Relaxed surfaces of K2UW2O10 (Pnma)

Miller indices refer to the conventional cell with roughly a = 8.6 Å, b = 7.6 Å, c = 13.9 Å. A slab's termination, or an adsorbate's site, needn't be the most stable one. Unless it was free, the lattice is the bulk crystal's, which may come from another functional.

A (001) slab (8 K, 40 O, 4 U and 8 W atoms), relaxed in r2SCAN:
60
Lattice="7.6046 0 0 0 8.6107 0 0 0 28.7741" pbc="T T F"
O 0.194 1.407 8.015
O 3.608 1.407 8.015
K 1.901 6.97 8.187
K 5.703 7.526 8.165
O 1.901 4.5 9.022
O 5.703 5.096 9.084
O 5.703 1.125 9.708
W 0.009 1.245 9.719
W 3.793 1.245 9.719
O 0.185 8 9.76
O 3.618 8 9.76
O 1.901 1.603 10.189
O 4.018 3.038 10.427
O 7.389 3.038 10.427
U 1.901 4.043 10.768
U 5.703 4.592 10.823
O 0.219 5.595 11.113
O 3.583 5.595 11.113
O 5.703 7.011 11.453
O 3.999 0.597 11.898
O 7.407 0.597 11.898
W 0.004 7.394 11.88
W 3.798 7.394 11.88
O 1.901 7.489 11.886
O 1.901 3.639 12.533
O 5.703 4.158 12.573
O 3.922 7.048 13.586
O 7.485 7.048 13.586
K 5.703 1.525 13.708
K 1.901 1.229 13.886
K 1.901 5.535 14.888
K 5.703 5.831 15.067
O 3.922 2.743 15.188
O 7.485 2.743 15.188
O 1.901 7.944 16.241
O 5.703 8.463 16.201
W 0.004 3.088 16.894
W 3.798 3.088 16.894
O 1.901 3.184 16.888
O 3.999 4.903 16.876
O 7.407 4.903 16.876
O 5.703 2.705 17.322
O 0.219 1.29 17.661
O 3.583 1.29 17.661
U 5.703 0.286 17.951
U 1.901 8.348 18.006
O 4.018 7.343 18.347
O 7.389 7.343 18.347
O 1.901 5.908 18.585
O 0.185 3.695 19.014
O 3.618 3.695 19.014
O 5.703 5.43 19.066
W 0.009 5.55 19.055
W 3.793 5.55 19.055
O 5.703 0.791 19.69
O 1.901 0.194 19.752
K 1.901 2.665 20.587
K 5.703 3.22 20.609
O 0.194 5.712 20.759
O 3.608 5.712 20.759

A (013) slab (24 K, 120 O, 12 U and 24 W atoms), relaxed in r2SCAN:
180
Lattice="8.6107 0 0 0 26.8979 0 0 0 28.6907" pbc="T T F"
K 6.445 1.919 7.833
O 1.592 2.052 7.794
O 4.541 3.763 7.769
K 6.471 15.368 7.833
O 2.714 15.501 7.794
O 8.375 17.212 7.769
O 5.619 6.357 8.457
O 8.214 7.878 8.492
O 7.297 19.806 8.457
O 4.702 21.327 8.492
O 1.947 4.571 8.86
O 2.359 18.019 8.86
W 1.396 2.867 9.285
O 8.167 3.075 9.31
U 4.155 4.693 9.264
W 2.91 16.316 9.285
O 4.749 16.524 9.31
U 0.15 18.142 9.264
W 7.021 6.982 9.409
W 5.895 20.431 9.409
K 1.232 9.747 9.709
K 3.073 23.196 9.709
O 5.192 0.672 9.862
O 7.724 14.121 9.862
O 3.196 2.791 10.138
O 2.707 11.851 10.144
O 1.11 16.239 10.138
O 1.599 25.3 10.144
O 1.198 1.123 10.336
O 5.778 3.57 10.347
O 7.784 5.585 10.257
O 3.108 14.572 10.336
O 7.138 17.019 10.347
O 5.132 19.033 10.257
O 6.415 8.086 10.635
O 6.501 21.535 10.635
O 3.846 5.729 10.727
O 0.459 19.178 10.727
K 5.942 10.61 10.96
K 6.975 24.059 10.96
W 7.545 3.702 11.244
W 5.371 17.151 11.244
U 4.73 1.597 11.344
W 3.018 13.081 11.333
U 8.186 15.046 11.344
W 1.287 26.53 11.333
O 0.735 3.668 11.417
O 3.57 17.116 11.417
O 4.826 12.791 11.578
O 8.09 26.24 11.578
O 8.507 10.896 11.8
O 4.409 24.345 11.8
O 7.131 1.993 11.896
O 2.663 8.992 11.879
O 5.785 15.442 11.896
O 1.642 22.441 11.879
O 3.096 0.058 11.961
K 1.39 6.329 11.995
O 1.209 13.507 11.961
K 2.915 19.778 11.995
O 7.1 4.69 12.615
O 5.816 18.139 12.615
O 7.227 13.388 12.687
O 5.689 26.837 12.687
O 4.345 2.563 12.819
O 8.571 16.012 12.819
K 5.546 7.038 12.878
O 2.652 11.578 12.87
K 7.37 20.487 12.878
O 1.654 25.027 12.87
O 0.688 0.747 13.17
O 3.618 14.196 13.17
W 7.488 0.441 13.308
O 4.875 9.887 13.29
U 0.24 11.843 13.317
W 5.428 13.89 13.308
O 8.042 23.335 13.29
U 4.065 25.292 13.317
W 3.05 9.816 13.372
W 1.256 23.265 13.372
K 1.767 3.055 13.796
K 2.538 16.504 13.796
O 8.055 7.669 13.859
O 4.861 21.117 13.859
O 2.805 5.422 14.103
O 1.5 18.871 14.103
O 1.298 9.881 14.244
O 3.007 23.33 14.244
O 3.238 8.053 14.341
O 5.373 12.395 14.35
O 1.067 21.502 14.341
O 7.544 25.844 14.35
O 7.312 10.567 14.447
O 5.604 24.016 14.447
O 7.11 1.577 14.588
O 5.806 15.026 14.588
O 0.555 12.779 14.832
O 3.75 26.228 14.832
K 6.073 3.944 14.894
K 6.843 17.393 14.894
W 5.561 10.632 15.319
W 7.355 24.081 15.319
W 3.183 6.558 15.383
U 8.371 8.605 15.374
O 3.736 10.561 15.401
W 1.122 20.007 15.383
U 4.545 22.054 15.374
O 0.569 24.01 15.401
O 4.993 6.252 15.521
O 7.923 19.701 15.521
O 5.959 8.87 15.821
K 3.065 13.41 15.812
O 6.957 22.319 15.821
K 1.24 26.859 15.812
O 0.04 4.436 15.872
O 4.265 17.885 15.872
O 1.384 7.06 16.003
O 2.922 20.509 16.003
O 2.795 2.309 16.075
O 1.51 15.758 16.075
K 5.696 0.67 16.695
O 7.402 6.941 16.729
K 7.22 14.119 16.695
O 5.515 20.39 16.729
O 2.825 5.006 16.795
O 5.947 11.456 16.812
O 1.48 18.455 16.795
O 6.969 24.905 16.812
O 0.104 9.552 16.89
O 4.202 23.001 16.89
O 3.784 7.657 17.112
O 0.521 21.106 17.112
O 5.041 3.332 17.274
U 0.425 5.402 17.347
O 7.875 16.78 17.274
U 3.881 18.851 17.347
W 3.239 3.297 17.446
W 5.593 7.367 17.357
W 1.066 16.746 17.446
W 7.323 20.815 17.357
K 2.669 9.838 17.731
K 1.636 23.287 17.731
O 8.152 1.27 17.963
O 4.764 14.719 17.963
O 2.196 12.362 18.056
O 2.11 25.811 18.056
O 1.473 3.429 18.344
O 2.832 16.878 18.344
O 3.479 1.415 18.434
O 5.503 5.876 18.355
O 0.827 14.863 18.434
O 7.413 19.325 18.355
O 5.904 8.597 18.547
O 7.012 22.045 18.547
O 7.501 4.209 18.553
O 5.415 17.657 18.553
O 0.886 6.327 18.829
O 3.419 19.776 18.829
K 7.379 10.701 18.982
K 5.537 24.15 18.982
W 2.716 0.017 19.282
W 1.59 13.466 19.282
U 8.46 2.306 19.427
O 3.862 3.924 19.381
W 5.701 4.132 19.405
U 4.456 15.755 19.427
O 0.444 17.373 19.381
W 7.215 17.581 19.405
O 6.252 2.429 19.831
O 6.664 15.877 19.831
O 1.313 0.642 20.233
O 0.396 12.57 20.198
O 2.992 14.091 20.233
O 3.909 26.019 20.198
O 0.236 3.236 20.922
O 5.897 4.947 20.897
K 2.14 5.08 20.858
O 4.07 16.685 20.922
O 7.019 18.396 20.897
K 2.166 18.529 20.858

A (101) slab (16 K, 80 O, 8 U and 16 W atoms), relaxed in r2SCAN:
120
Lattice="7.6046 0 0 0 16.6486 0 0 0 32.4082" pbc="T T F"
K 1.901 5.506 8.034
O 3.845 0.725 8.417
O 7.562 0.725 8.417
O 0.258 3.578 8.768
O 3.544 3.578 8.768
O 0.259 7.454 8.928
O 3.543 7.454 8.928
W -0.001 2.019 9.54
W 3.803 2.019 9.54
O 5.703 2.302 9.729
K 5.703 5.111 9.682
O 1.901 1.78 10.085
O 5.703 8.2 10.337
W 3.81 8.066 10.539
W 7.597 8.066 10.539
O 1.901 8.533 10.79
O 1.901 11.915 11.172
O 3.971 9.842 11.343
O 7.436 9.842 11.343
O 3.977 1.601 11.46
O 7.429 1.601 11.46
O 5.703 12.278 11.532
O 3.858 6.702 11.628
O 7.549 6.702 11.628
K 5.703 15.226 11.605
K 1.901 14.543 11.78
O 1.901 3.761 12.05
O 5.703 3.946 12.293
U 1.901 10.488 12.279
U 1.901 2.017 12.496
U 5.703 10.804 12.562
U 5.703 2.227 12.87
O 1.901 0.268 13.026
K 1.901 6.165 13.346
O 4.02 14.289 13.399
O 7.387 14.289 13.399
O 5.703 0.521 13.488
O 1.901 9.147 13.493
O 0.177 11.457 13.474
O 3.625 11.457 13.474
K 5.703 6.363 13.619
O 5.703 9.357 13.65
O 0.164 2.498 13.92
O 3.638 2.498 13.92
O 5.703 12.448 14.554
W 3.82 13.034 14.596
W 7.587 13.034 14.596
O 1.901 13.13 14.61
O 0.19 4.997 15.095
O 3.612 4.997 15.095
O 5.703 3.008 15.301
W 3.804 2.883 15.812
W 7.603 2.883 15.812
O 1.901 2.942 15.861
O 0.091 7.618 15.886
O 3.712 7.618 15.886
K 1.901 15.988 15.975
O 4 14.003 16.144
O 7.407 14.003 16.144
K 5.703 16.057 16.136
K 1.901 9.498 16.272
O 0.197 11.553 16.264
O 3.605 11.553 16.264
K 5.703 9.568 16.433
O 3.893 1.289 16.522
O 7.514 1.289 16.522
O 5.703 5.965 16.547
W 0.001 6.024 16.596
W 3.801 6.024 16.596
O 1.901 5.899 17.107
O 3.992 3.91 17.314
O 7.414 3.91 17.314
O 5.703 12.425 17.798
W 0.018 12.522 17.812
W 3.785 12.522 17.812
O 1.901 13.108 17.855
O 3.966 6.409 18.489
O 7.44 6.409 18.489
K 1.901 2.544 18.789
O 1.901 16.199 18.758
O 1.901 8.386 18.92
O 3.979 14.098 18.934
O 7.428 14.098 18.934
O 5.703 16.409 18.916
O 0.217 11.267 19.009
O 3.585 11.267 19.009
K 5.703 2.742 19.062
O 5.703 8.639 19.382
U 1.901 6.68 19.538
U 1.901 14.752 19.847
U 5.703 6.89 19.912
O 1.901 4.961 20.115
U 5.703 15.067 20.129
O 5.703 5.146 20.358
K 5.703 11.013 20.628
O 0.055 2.205 20.78
O 3.747 2.205 20.78
K 1.901 10.33 20.803
O 0.175 7.306 20.949
O 3.627 7.306 20.949
O 1.901 13.278 20.876
O 0.169 15.714 21.066
O 3.634 15.714 21.066
O 5.703 13.641 21.236
O 5.703 0.374 21.619
W 0.008 0.841 21.869
W 3.794 0.841 21.869
O 1.901 0.707 22.071
O 5.703 7.127 22.323
K 1.901 3.796 22.726
O 1.901 6.605 22.679
W 0.001 6.888 22.868
W 3.802 6.888 22.868
O 4.062 1.453 23.48
O 7.345 1.453 23.48
O 4.06 5.329 23.641
O 7.347 5.329 23.641
O 0.043 8.182 23.991
O 3.759 8.182 23.991
K 5.703 3.401 24.374

A (011) slab (16 K, 80 O, 8 U and 16 W atoms), relaxed in r2SCAN:
120
Lattice="8.6107 0 0 0 16.1512 0 0 0 28.3934" pbc="T T F"
O 8.042 4.467 6.844
O 4.874 12.543 6.844
K 6.904 0.43 7.672
O 5.546 3.221 7.664
K 6.012 8.506 7.672
O 7.37 11.297 7.664
W 6.86 4.403 8.097
W 6.057 12.479 8.097
O 4.364 0.819 8.449
O 6.213 6.016 8.395
O 8.552 8.895 8.449
O 6.703 14.091 8.395
O 1.769 2.071 8.855
O 2.536 10.147 8.855
U 3.989 2.418 9.185
U 0.316 10.493 9.185
O 2.816 7.455 9.439
O 1.489 15.531 9.439
O 7.608 3.782 9.633
O 5.308 11.857 9.633
O 3.69 4.088 9.833
O 0.616 12.163 9.833
O 7.997 1.04 10.042
O 4.919 9.115 10.042
W 1.229 0.927 10.175
W 3.076 9.003 10.175
K 1.297 5.39 10.493
K 3.009 13.465 10.493
O 5.632 2.143 10.719
O 7.285 10.219 10.719
O 3.025 1.338 10.948
O 1.281 9.414 10.948
K 5.43 6.303 11.015
K 7.486 14.378 11.015
W 7.397 2.656 11.398
W 5.519 10.732 11.398
O 0.607 2.659 11.491
O 3.698 10.735 11.491
O 7.921 7.412 11.712
O 4.995 15.487 11.712
O 3.268 8.066 11.974
O 1.038 16.142 11.974
O 7.02 4.163 12.183
O 5.896 12.239 12.183
U 4.623 0.894 12.551
U 8.293 8.97 12.551
O 7.028 1.461 12.804
O 5.888 9.537 12.804
O 2.704 5.634 12.965
O 1.601 13.71 12.965
O 4.27 2.468 13.356
O 0.036 10.544 13.356
W 3.099 7.231 13.561
W 1.206 15.306 13.561
K 1.653 3.393 13.856
O 4.9 7.026 13.877
O 1.303 7.954 13.86
K 2.653 11.469 13.856
O 8.016 15.102 13.877
O 3.002 16.03 13.86
O 5.608 0.121 14.533
O 0.595 1.049 14.517
K 5.958 4.682 14.537
O 7.308 8.197 14.533
O 3.711 9.125 14.517
K 6.958 12.758 14.537
W 7.405 0.845 14.833
W 5.511 8.92 14.833
O 8.575 5.607 15.037
O 4.341 13.683 15.037
O 7.01 2.441 15.428
O 5.906 10.517 15.428
O 2.723 6.614 15.589
O 1.582 14.69 15.589
U 0.318 7.181 15.842
U 3.987 15.257 15.842
O 2.714 3.912 16.21
O 1.591 11.988 16.21
O 7.573 0.01 16.42
O 5.343 8.085 16.42
O 3.615 0.664 16.682
O 0.69 8.739 16.682
O 4.912 5.416 16.902
O 8.004 13.492 16.902
W 3.092 5.419 16.995
W 1.213 13.495 16.995
K 1.125 1.773 17.378
O 7.33 6.738 17.445
K 3.181 9.848 17.378
O 5.586 14.813 17.445
O 1.326 5.932 17.674
O 2.979 14.008 17.674
K 5.602 2.686 17.901
K 7.314 10.762 17.901
W 5.534 7.148 18.219
W 7.382 15.224 18.219
O 3.692 7.036 18.351
O 0.613 15.112 18.351
O 7.995 3.988 18.561
O 4.921 12.063 18.561
O 3.303 4.294 18.76
O 1.002 12.37 18.76
O 7.122 0.62 18.955
O 5.794 8.696 18.955
U 8.295 5.658 19.208
U 4.621 13.733 19.208
O 6.074 6.004 19.538
O 6.842 14.08 19.538
O 0.059 7.256 19.945
O 4.247 15.332 19.945
O 1.907 2.06 19.998
O 2.398 10.135 19.998
W 2.554 3.672 20.297
W 1.751 11.748 20.297
O 1.24 4.854 20.73
K 2.599 7.645 20.721
O 3.065 12.93 20.73
K 1.706 15.721 20.721
O 3.737 3.608 21.549
O 0.569 11.684 21.549
